Relaxed structures: F-43m BeS(110) on P63/mmc Na3As(10-11)

6 cells of BeS(110) on 2 of Na3As(10-11), with [001] along [1-210]; the film is strained by +3.0% and −3.8% in the plane and −0.4% along its normal. The learned potential PET-MAD placed the film on the substrate, for up to three pairs of terminations. DFT then relaxed up to 6 Å on each side of the interface, with the rest of the substrate held and the rest of the film rigid, and the same atoms of each slab alone.

The interface (24 As, 66 Be, 72 Na and 66 S atoms), relaxed in r2SCAN+rVV10:
228
Lattice="5.0107 0 0 0 19.8545 0 0 0 56" pbc="T T F"
Na 2.508 4.31 7.09
Na 0.003 14.238 7.09
Na 5.002 7.157 7.22
Na 2.496 17.084 7.22
Na 5.009 0.275 7.343
Na 2.503 10.203 7.343
As 2.503 1.724 8.224
As 5.008 11.651 8.224
As 2.499 7.02 8.61
As 5.005 16.948 8.61
Na 5.008 2.539 9.326
Na 2.503 12.466 9.326
Na 0.009 9.16 9.524
Na 2.514 19.088 9.524
Na 2.501 4.399 10.145
Na 5.006 14.326 10.145
Na 5.006 6.306 10.536
Na 2.501 16.233 10.536
Na 2.504 1.715 11.338
Na 2.505 8.342 11.299
Na 5.009 11.643 11.338
Na 0 18.269 11.299
As 0 3.715 11.966
As 2.505 13.643 11.966
As 0 8.995 12.616
As 2.505 18.922 12.616
Na 0 1.058 13.257
Na 2.505 4.348 13.267
Na 2.505 10.985 13.257
Na 0 14.275 13.267
Na 0 6.338 13.908
Na 2.505 16.265 13.908
Na 2.505 8.269 14.577
Na 0 18.197 14.577
Na 2.505 0.332 15.218
Na 0 3.622 15.228
Na 0 10.259 15.218
Na 2.505 13.549 15.228
As 2.505 5.612 15.869
As 0 15.539 15.869
As 0 0.965 16.519
As 2.505 10.892 16.519
Na 2.505 2.955 17.16
Na 0 6.244 17.17
Na 0 12.882 17.16
Na 2.505 16.172 17.17
Na 2.505 8.235 17.811
Na 0 18.162 17.811
Na 2.505 0.239 18.48
Na 0 10.166 18.48
Na 0 2.229 19.121
Na 2.505 5.519 19.131
Na 2.505 12.156 19.121
Na 0 15.446 19.131
As 0 7.509 19.772
As 2.505 17.436 19.772
As 2.505 2.861 20.422
As 0 12.789 20.422
Na 0 4.852 21.063
Na 2.505 8.141 21.073
Na 2.505 14.779 21.063
Na 0 18.068 21.073
Na 2.505 0.204 21.714
Na 0 10.132 21.714
Na 0 2.136 22.383
Na 2.505 12.063 22.383
Na 2.505 4.126 23.024
Na 0 7.415 23.034
Na 0 14.053 23.024
Na 2.505 17.343 23.034
As 2.505 9.406 23.675
As 0 19.333 23.675
As 4.98 4.755 24.263
As 2.527 14.756 24.493
Na 2.474 0.238 24.949
Na 2.443 6.766 24.966
Na 5.003 10.085 25.002
Na 0.005 16.714 24.994
Na 4.916 2.235 25.715
Na 2.556 12.098 25.892
Na 0.068 13.909 26.148
Na 2.357 4.115 26.22
Na 2.385 9.28 26.823
Na 4.998 19.317 26.844
Na 4.873 5.928 26.96
Na 2.533 16.03 27.302
As 2.297 1.518 27.572
As 0.096 11.389 27.691
As 2.331 6.753 28.052
As 0.049 16.929 28.482
Na 4.865 8.313 28.82
Na 4.766 1.639 29.012
Na 2.367 18.782 29.096
Na 2.628 11.253 29.278
Na 4.814 14.033 29.252
Na 2.539 4.264 29.398
Be 4.584 17.193 30.594
S 3.752 15.573 31.544
S 3.881 18.985 31.476
S 3.972 2.446 31.644
S 3.951 5.73 31.63
S 3.946 9.06 31.591
S 3.932 12.369 31.674
Be 4.981 7.394 32.031
Be 4.934 0.7 32.073
Be 4.952 10.71 32.082
Be 4.942 4.104 32.176
Be 4.86 14.091 32.206
Be 2.746 9.062 33.344
S 1.437 17.336 33.313
Be 2.744 18.873 33.299
S 1.483 0.749 33.377
Be 2.72 2.404 33.373
S 1.507 4.096 33.425
Be 2.759 5.758 33.362
S 1.484 7.408 33.391
S 1.482 10.715 33.4
Be 2.7 12.405 33.395
S 1.452 14.053 33.433
Be 2.704 15.776 33.355
Be 0.281 17.347 35.03
Be 0.233 0.759 35.113
S 3.971 2.44 35.096
Be 0.223 4.093 35.14
S 3.975 5.762 35.105
Be 0.234 7.418 35.124
S 3.968 9.067 35.09
Be 0.22 10.731 35.131
S 3.959 12.379 35.109
Be 0.211 14.062 35.144
S 3.969 15.698 35.097
S 3.972 18.989 35.075
S 1.47 0.796 36.814
Be 2.741 2.449 36.813
S 1.47 4.105 36.814
Be 2.741 5.758 36.813
S 1.47 7.414 36.814
Be 2.741 9.067 36.813
S 1.47 10.723 36.814
Be 2.741 12.377 36.813
S 1.47 14.032 36.814
Be 2.741 15.686 36.813
S 1.47 17.341 36.814
Be 2.741 18.995 36.813
Be 0.235 0.795 38.527
S 3.976 2.45 38.527
Be 0.235 4.104 38.527
S 3.976 5.759 38.527
Be 0.235 7.413 38.527
S 3.976 9.069 38.527
Be 0.235 10.722 38.527
S 3.976 12.377 38.527
Be 0.235 14.031 38.527
S 3.976 15.687 38.527
Be 0.235 17.34 38.527
S 3.976 18.996 38.527
S 1.47 0.796 40.24
Be 2.741 2.449 40.24
S 1.47 4.105 40.24
Be 2.741 5.758 40.24
S 1.47 7.414 40.24
Be 2.741 9.067 40.24
S 1.47 10.723 40.24
Be 2.741 12.377 40.24
S 1.47 14.032 40.24
Be 2.741 15.686 40.24
S 1.47 17.341 40.24
Be 2.741 18.995 40.24
Be 0.235 0.795 41.953
S 3.976 2.45 41.953
Be 0.235 4.104 41.953
S 3.976 5.759 41.953
Be 0.235 7.413 41.953
S 3.976 9.069 41.953
Be 0.235 10.722 41.953
S 3.976 12.377 41.953
Be 0.235 14.031 41.953
S 3.976 15.687 41.953
Be 0.235 17.34 41.953
S 3.976 18.996 41.953
S 1.47 0.796 43.666
Be 2.741 2.449 43.666
S 1.47 4.105 43.666
Be 2.741 5.758 43.666
S 1.47 7.414 43.666
Be 2.741 9.067 43.666
S 1.47 10.723 43.666
Be 2.741 12.377 43.666
S 1.47 14.032 43.666
Be 2.741 15.686 43.666
S 1.47 17.341 43.666
Be 2.741 18.995 43.666
Be 0.231 0.794 45.35
Be 0.231 4.103 45.35
Be 0.231 7.412 45.35
Be 0.231 10.721 45.35
Be 0.231 14.03 45.35
Be 0.231 17.339 45.35
S 3.968 2.449 45.38
S 3.968 5.758 45.38
S 3.968 9.067 45.38
S 3.968 12.376 45.38
S 3.968 15.685 45.38
S 3.968 18.994 45.38
S 1.474 0.793 47.071
Be 2.74 2.447 47.126
S 1.474 4.103 47.071
Be 2.74 5.756 47.126
S 1.474 7.412 47.071
Be 2.74 9.065 47.126
S 1.474 10.721 47.071
Be 2.74 12.374 47.126
S 1.474 14.03 47.071
Be 2.74 15.684 47.126
S 1.474 17.339 47.071
Be 2.74 18.993 47.126
Be 4.899 0.791 48.358
Be 4.899 4.1 48.358
Be 4.899 7.409 48.358
Be 4.899 10.719 48.358
Be 4.899 14.028 48.358
Be 4.899 17.337 48.358
S 3.912 2.445 48.865
S 3.912 5.754 48.865
S 3.912 9.063 48.865
S 3.912 12.373 48.865
S 3.912 15.682 48.865
S 3.912 18.991 48.865

The slab of P63/mmc Na3As(10-11) alone (24 As and 72 Na atoms), relaxed in r2SCAN+rVV10:
96
Lattice="5.0107 0 0 0 19.8545 0 0 0 35.84" pbc="T T F"
Na 2.508 4.31 6.871
Na 0.003 14.238 6.871
Na 5.002 7.157 7
Na 2.496 17.084 7
Na 5.009 0.275 7.123
Na 2.503 10.203 7.123
As 2.503 1.724 8.004
As 5.008 11.651 8.004
As 2.499 7.02 8.391
As 5.005 16.948 8.391
Na 5.008 2.539 9.106
Na 2.503 12.466 9.106
Na 0.009 9.16 9.305
Na 2.514 19.088 9.305
Na 2.501 4.399 9.925
Na 5.006 14.326 9.925
Na 5.006 6.306 10.316
Na 2.501 16.233 10.316
Na 2.504 1.715 11.119
Na 2.505 8.342 11.079
Na 5.009 11.643 11.119
Na 0 18.269 11.079
As 0 3.715 11.746
As 2.505 13.643 11.746
As 0 8.995 12.397
As 2.505 18.922 12.397
Na 0 1.058 13.038
Na 2.505 4.348 13.047
Na 2.505 10.985 13.038
Na 0 14.275 13.047
Na 0 6.338 13.688
Na 2.505 16.265 13.688
Na 2.505 8.269 14.358
Na 0 18.197 14.358
Na 2.505 0.332 14.999
Na 0 3.622 15.008
Na 0 10.259 14.999
Na 2.505 13.549 15.008
As 2.505 5.612 15.649
As 0 15.539 15.649
As 0 0.965 16.3
As 2.505 10.892 16.3
Na 2.505 2.955 16.941
Na 0 12.882 16.941
Na 0 6.244 16.95
Na 2.505 16.172 16.95
Na 2.505 8.235 17.591
Na 0 18.162 17.591
Na 2.505 0.239 18.261
Na 0 10.166 18.261
Na 0 2.229 18.902
Na 2.505 5.519 18.911
Na 2.505 12.156 18.902
Na 0 15.446 18.911
As 0 7.509 19.552
As 2.505 17.436 19.552
As 2.505 2.861 20.203
As 0 12.789 20.203
Na 0 4.852 20.843
Na 2.505 14.779 20.843
Na 2.505 8.141 20.853
Na 0 18.068 20.853
Na 2.505 0.204 21.494
Na 0 10.132 21.494
Na 0 2.136 22.164
Na 2.505 12.063 22.164
Na 2.505 4.126 22.805
Na 0 7.415 22.814
Na 0 14.053 22.805
Na 2.505 17.343 22.814
As 2.505 9.406 23.455
As 0 19.333 23.455
As 0.003 4.694 24.066
As 2.505 14.617 24.062
Na 2.509 0.201 24.737
Na 2.519 6.727 24.707
Na 5.01 10.127 24.736
Na 5.008 16.657 24.71
Na 5.002 2.147 25.548
Na 2.515 12.069 25.547
Na 2.504 4.049 25.919
Na 0.016 13.969 25.915
Na 2.481 9.193 26.504
Na 0.041 19.129 26.511
Na 5.006 5.885 26.712
Na 2.51 15.828 26.701
As 2.46 1.431 27.46
As 0.017 11.352 27.455
As 2.505 6.709 27.816
As 0.004 16.642 27.816
Na 5.009 8.174 28.651
Na 2.513 18.101 28.665
Na 4.964 1.263 28.843
Na 2.528 11.166 28.841
Na 2.481 4.135 28.969
Na 0.002 14.062 28.962

The strained slab of F-43m BeS(110) alone (66 Be and 66 S atoms), relaxed in r2SCAN+rVV10:
132
Lattice="5.0107 0 0 0 19.8545 0 0 0 30.72" pbc="T T F"
S 3.825 2.561 6.723
S 3.824 5.869 6.722
S 3.825 9.178 6.722
S 3.825 12.487 6.723
S 3.825 15.796 6.723
S 3.825 19.106 6.723
Be 4.821 0.906 7.207
Be 4.822 4.215 7.206
Be 4.822 7.524 7.206
Be 4.822 10.832 7.207
Be 4.822 14.141 7.207
Be 4.821 17.451 7.207
S 1.375 0.906 8.517
Be 2.644 2.561 8.453
S 1.376 4.215 8.517
Be 2.644 5.87 8.453
S 1.375 7.524 8.517
Be 2.644 9.178 8.453
S 1.375 10.832 8.517
Be 2.644 12.487 8.453
S 1.375 14.142 8.517
Be 2.643 15.797 8.454
S 1.375 17.451 8.517
Be 2.643 19.106 8.454
Be 0.131 0.907 10.242
S 3.867 2.561 10.218
Be 0.132 4.216 10.242
S 3.867 5.87 10.218
Be 0.132 7.524 10.242
S 3.867 9.179 10.218
Be 0.132 10.833 10.242
S 3.867 12.488 10.218
Be 0.132 14.142 10.242
S 3.867 15.797 10.218
Be 0.131 17.452 10.242
S 3.867 19.107 10.218
S 1.372 0.907 11.934
Be 2.642 2.561 11.934
S 1.372 4.216 11.934
Be 2.642 5.87 11.934
S 1.372 7.525 11.934
Be 2.642 9.179 11.934
S 1.372 10.835 11.934
Be 2.642 12.488 11.934
S 1.372 14.144 11.934
Be 2.642 15.797 11.934
S 1.372 17.453 11.934
Be 2.642 19.106 11.934
Be 0.137 0.906 13.647
S 3.877 2.562 13.647
Be 0.137 4.215 13.647
S 3.877 5.871 13.647
Be 0.137 7.524 13.647
S 3.877 9.18 13.647
Be 0.137 10.834 13.647
S 3.877 12.489 13.647
Be 0.137 14.143 13.647
S 3.877 15.798 13.647
Be 0.137 17.452 13.647
S 3.877 19.107 13.647
S 1.372 0.907 15.36
Be 2.642 2.561 15.36
S 1.372 4.216 15.36
Be 2.642 5.87 15.36
S 1.372 7.525 15.36
Be 2.642 9.179 15.36
S 1.372 10.835 15.36
Be 2.642 12.488 15.36
S 1.372 14.144 15.36
Be 2.642 15.797 15.36
S 1.372 17.453 15.36
Be 2.642 19.106 15.36
Be 0.137 0.906 17.073
S 3.877 2.562 17.073
Be 0.137 4.215 17.073
S 3.877 5.871 17.073
Be 0.137 7.524 17.073
S 3.877 9.18 17.073
Be 0.137 10.834 17.073
S 3.877 12.489 17.073
Be 0.137 14.143 17.073
S 3.877 15.798 17.073
Be 0.137 17.452 17.073
S 3.877 19.107 17.073
S 1.372 0.907 18.787
Be 2.642 2.561 18.786
S 1.372 4.216 18.787
Be 2.642 5.87 18.786
S 1.372 7.525 18.787
Be 2.642 9.179 18.786
S 1.372 10.835 18.787
Be 2.642 12.488 18.786
S 1.372 14.144 18.787
Be 2.642 15.797 18.786
S 1.372 17.453 18.787
Be 2.642 19.106 18.786
Be 0.132 0.905 20.47
S 3.87 2.56 20.5
Be 0.132 4.214 20.47
S 3.87 5.869 20.5
Be 0.132 7.523 20.47
S 3.87 9.178 20.5
Be 0.132 10.832 20.47
S 3.87 12.488 20.5
Be 0.132 14.142 20.47
S 3.87 15.797 20.5
Be 0.132 17.451 20.47
S 3.87 19.106 20.5
S 1.375 0.905 22.191
Be 2.642 2.559 22.246
S 1.375 4.214 22.191
Be 2.642 5.868 22.246
S 1.375 7.523 22.191
Be 2.642 9.177 22.246
S 1.375 10.832 22.191
Be 2.642 12.486 22.246
S 1.375 14.142 22.191
Be 2.642 15.795 22.246
S 1.375 17.451 22.191
Be 2.642 19.104 22.246
Be 4.801 0.903 23.479
Be 4.801 4.212 23.479
Be 4.801 7.521 23.479
Be 4.801 10.83 23.479
Be 4.801 14.139 23.479
Be 4.801 17.448 23.479
S 3.814 2.557 23.985
S 3.814 5.866 23.985
S 3.814 9.175 23.985
S 3.814 12.484 23.985
S 3.814 15.793 23.985
S 3.814 19.102 23.985

The interface (24 As, 66 Be, 72 Na and 66 S atoms), relaxed in r2SCAN+rVV10:
228
Lattice="5.0107 0 0 0 19.8545 0 0 0 56" pbc="T T F"
Na 5.005 2.81 6.833
Na 2.5 12.737 6.833
Na 2.504 9.676 7.494
Na 5.009 19.603 7.494
Na 5.002 6.736 7.558
Na 2.496 16.664 7.558
As 2.502 1.76 8.103
As 5.007 11.687 8.103
As 2.495 7.177 8.922
As 5 17.104 8.922
Na 0.002 9.146 9.643
Na 2.507 19.073 9.643
Na 2.502 4.36 9.68
Na 5.007 14.287 9.68
Na 5.007 2.087 9.758
Na 2.502 12.014 9.758
Na 5.005 6.301 10.81
Na 2.499 16.228 10.81
Na 2.505 1.853 11.625
Na 2.503 8.304 11.554
Na 0 11.78 11.625
Na 5.009 18.231 11.554
As 0 3.715 12.137
As 2.505 13.643 12.137
As 0 8.995 12.787
As 2.505 18.922 12.787
Na 0 1.058 13.428
Na 2.505 4.348 13.438
Na 2.505 10.985 13.428
Na 0 14.275 13.438
Na 0 6.338 14.079
Na 2.505 16.265 14.079
Na 2.505 8.269 14.748
Na 0 18.197 14.748
Na 2.505 0.332 15.389
Na 0 3.622 15.399
Na 0 10.259 15.389
Na 2.505 13.549 15.399
As 2.505 5.612 16.04
As 0 15.539 16.04
As 0 0.965 16.69
As 2.505 10.892 16.69
Na 2.505 2.955 17.331
Na 0 6.244 17.341
Na 0 12.882 17.331
Na 2.505 16.172 17.341
Na 2.505 8.235 17.982
Na 0 18.162 17.982
Na 2.505 0.239 18.651
Na 0 10.166 18.651
Na 0 2.229 19.292
Na 2.505 5.519 19.302
Na 2.505 12.156 19.292
Na 0 15.446 19.302
As 0 7.509 19.943
As 2.505 17.436 19.943
As 2.505 2.861 20.593
As 0 12.789 20.593
Na 0 4.852 21.234
Na 2.505 8.141 21.244
Na 2.505 14.779 21.234
Na 0 18.068 21.244
Na 2.505 0.204 21.884
Na 0 10.132 21.884
Na 0 2.136 22.554
Na 2.505 12.063 22.554
Na 2.505 4.126 23.195
Na 0 7.415 23.204
Na 0 14.053 23.195
Na 2.505 17.343 23.204
As 2.505 9.406 23.845
As 0 19.333 23.845
As 2.477 14.646 24.438
As 0.021 4.859 24.604
Na 2.534 6.648 24.908
Na 4.852 16.518 25.035
Na 2.518 0.238 25.123
Na 4.981 10.033 25.153
Na 2.38 12.001 25.832
Na 0.086 2.218 25.995
Na 2.235 16.323 26.728
Na 2.621 4.081 26.884
Na 4.715 13.925 26.937
Na 4.91 19.182 26.964
Na 0.087 6.488 27.056
Na 2.52 9.218 27.274
As 2.738 1.357 27.799
As 4.86 11.034 27.828
As 4.619 16.613 28.281
As 2.639 6.442 28.77
Na 2.487 18.587 29.077
Na 2.306 11.721 29.2
Na 0.301 1.464 29.36
Na 1.904 15.527 29.518
Na 4.882 4.794 29.633
Na 0.076 8.633 29.624
Be 2.257 6.039 30.88
S 1.591 4.209 31.735
S 1.676 0.875 31.899
S 1.482 7.611 31.898
S 1.723 10.835 31.91
S 1.762 14.122 31.916
S 1.734 17.428 31.91
Be 2.665 2.604 32.246
Be 2.657 9.122 32.383
Be 2.742 12.457 32.419
Be 2.787 15.791 32.372
Be 2.705 19.098 32.405
Be 0.47 0.928 33.632
S 4.214 2.576 33.609
Be 0.474 4.302 33.572
S 4.182 5.845 33.597
Be 0.484 10.77 33.642
Be 0.524 14.115 33.646
Be 0.515 17.441 33.637
Be 0.439 7.403 33.679
S 4.218 9.136 33.689
S 4.284 12.462 33.703
S 4.292 15.774 33.702
S 4.26 19.091 33.69
S 1.713 4.186 35.344
Be 3.031 5.826 35.312
S 1.718 0.889 35.367
Be 2.993 2.565 35.371
S 1.724 7.484 35.385
Be 2.98 9.123 35.408
S 1.721 10.8 35.377
Be 2.998 12.442 35.414
S 1.743 14.113 35.378
Be 3.005 15.771 35.41
S 1.736 17.426 35.377
Be 2.991 19.097 35.409
Be 0.497 0.876 37.088
S 4.238 2.532 37.088
Be 0.497 4.185 37.088
S 4.238 5.841 37.088
Be 0.497 7.494 37.088
S 4.238 9.15 37.088
Be 0.497 10.803 37.088
S 4.238 12.459 37.088
Be 0.497 14.112 37.088
S 4.238 15.768 37.088
Be 0.497 17.422 37.088
S 4.238 19.077 37.088
S 1.732 0.877 38.801
Be 3.003 2.531 38.801
S 1.732 4.186 38.801
Be 3.003 5.84 38.801
S 1.732 7.495 38.801
Be 3.003 9.149 38.801
S 1.732 10.804 38.801
Be 3.003 12.458 38.801
S 1.732 14.113 38.801
Be 3.003 15.767 38.801
S 1.732 17.422 38.801
Be 3.003 19.076 38.801
Be 0.497 0.876 40.514
S 4.238 2.532 40.515
Be 0.497 4.185 40.514
S 4.238 5.841 40.515
Be 0.497 7.494 40.514
S 4.238 9.15 40.515
Be 0.497 10.803 40.514
S 4.238 12.459 40.515
Be 0.497 14.112 40.514
S 4.238 15.768 40.515
Be 0.497 17.422 40.514
S 4.238 19.077 40.515
S 1.732 0.877 42.228
Be 3.003 2.531 42.227
S 1.732 4.186 42.228
Be 3.003 5.84 42.227
S 1.732 7.495 42.228
Be 3.003 9.149 42.227
S 1.732 10.804 42.228
Be 3.003 12.458 42.227
S 1.732 14.113 42.228
Be 3.003 15.767 42.227
S 1.732 17.422 42.228
Be 3.003 19.076 42.227
Be 0.497 0.876 43.941
S 4.238 2.532 43.941
Be 0.497 4.185 43.941
S 4.238 5.841 43.941
Be 0.497 7.494 43.941
S 4.238 9.15 43.941
Be 0.497 10.803 43.941
S 4.238 12.459 43.941
Be 0.497 14.112 43.941
S 4.238 15.768 43.941
Be 0.497 17.422 43.941
S 4.238 19.077 43.941
Be 2.998 2.53 45.624
Be 2.998 5.839 45.624
Be 2.998 9.148 45.624
Be 2.998 12.457 45.624
Be 2.998 15.766 45.624
Be 2.998 19.075 45.624
S 1.725 0.876 45.654
S 1.725 4.185 45.654
S 1.725 7.494 45.654
S 1.725 10.803 45.654
S 1.725 14.112 45.654
S 1.725 17.421 45.654
S 4.241 2.529 47.345
S 4.241 5.838 47.345
S 4.241 9.148 47.345
S 4.241 12.457 47.345
S 4.241 15.766 47.345
S 4.241 19.075 47.345
Be 0.497 0.874 47.4
Be 0.497 4.183 47.4
Be 0.497 7.492 47.4
Be 0.497 10.801 47.4
Be 0.497 14.11 47.4
Be 0.497 17.419 47.4
Be 2.656 2.527 48.633
Be 2.656 5.836 48.633
Be 2.656 9.145 48.633
Be 2.656 12.454 48.633
Be 2.656 15.764 48.633
Be 2.656 19.073 48.633
S 1.669 0.872 49.139
S 1.669 4.181 49.139
S 1.669 7.49 49.139
S 1.669 10.799 49.139
S 1.669 14.108 49.139
S 1.669 17.418 49.139

The slab of P63/mmc Na3As(10-11) alone (24 As and 72 Na atoms), relaxed in r2SCAN+rVV10:
96
Lattice="5.0107 0 0 0 19.8545 0 0 0 36" pbc="T T F"
Na 5.005 2.81 6.543
Na 2.5 12.737 6.543
Na 2.504 9.676 7.203
Na 5.009 19.603 7.203
Na 5.002 6.736 7.267
Na 2.496 16.664 7.267
As 2.502 1.76 7.812
As 5.007 11.687 7.812
As 2.495 7.177 8.631
As 5 17.104 8.631
Na 2.502 4.36 9.39
Na 0.002 9.146 9.352
Na 5.007 14.287 9.39
Na 2.507 19.073 9.352
Na 5.007 2.087 9.467
Na 2.502 12.014 9.467
Na 5.005 6.301 10.519
Na 2.499 16.228 10.519
Na 2.505 1.853 11.334
Na 2.503 8.304 11.263
Na 0 11.78 11.334
Na 5.009 18.231 11.263
As 0 3.715 11.846
As 2.505 13.643 11.846
As 0 8.995 12.497
As 2.505 18.922 12.497
Na 0 1.058 13.138
Na 2.505 4.348 13.147
Na 2.505 10.985 13.138
Na 0 14.275 13.147
Na 0 6.338 13.788
Na 2.505 16.265 13.788
Na 2.505 8.269 14.458
Na 0 18.197 14.458
Na 2.505 0.332 15.099
Na 0 3.622 15.108
Na 0 10.259 15.099
Na 2.505 13.549 15.108
As 2.505 5.612 15.749
As 0 15.539 15.749
As 0 0.965 16.4
As 2.505 10.892 16.4
Na 2.505 2.955 17.041
Na 0 12.882 17.041
Na 0 6.244 17.05
Na 2.505 16.172 17.05
Na 2.505 8.235 17.691
Na 0 18.162 17.691
Na 2.505 0.239 18.361
Na 0 10.166 18.361
Na 0 2.229 19.002
Na 2.505 5.519 19.011
Na 2.505 12.156 19.002
Na 0 15.446 19.011
As 0 7.509 19.652
As 2.505 17.436 19.652
As 2.505 2.861 20.302
As 0 12.789 20.302
Na 0 4.852 20.943
Na 2.505 14.779 20.943
Na 2.505 8.141 20.953
Na 0 18.068 20.953
Na 2.505 0.204 21.594
Na 0 10.132 21.594
Na 0 2.136 22.263
Na 2.505 12.063 22.263
Na 2.505 4.126 22.904
Na 0 7.415 22.914
Na 0 14.053 22.904
Na 2.505 17.343 22.914
As 2.505 9.406 23.555
As 0 19.333 23.555
As 0.003 4.818 24.172
As 2.506 14.749 24.172
Na 2.51 0.286 24.749
Na 2.506 6.623 24.686
Na 0.005 16.547 24.687
Na 5.008 10.192 24.758
Na 0.015 2.259 25.57
Na 2.49 12.189 25.561
Na 0.006 6.465 26.548
Na 2.491 16.405 26.544
Na 2.501 9.301 26.632
Na 0.012 19.216 26.629
Na 2.515 4.176 26.698
Na 4.996 14.103 26.689
As 2.501 1.361 27.41
As 0.031 11.291 27.403
As 2.517 6.803 28.199
As 4.987 16.725 28.199
Na 5.009 1.693 28.802
Na 0.019 8.776 28.799
Na 2.544 11.637 28.792
Na 2.531 18.703 28.806
Na 0.011 5.724 29.457
Na 2.48 15.647 29.451
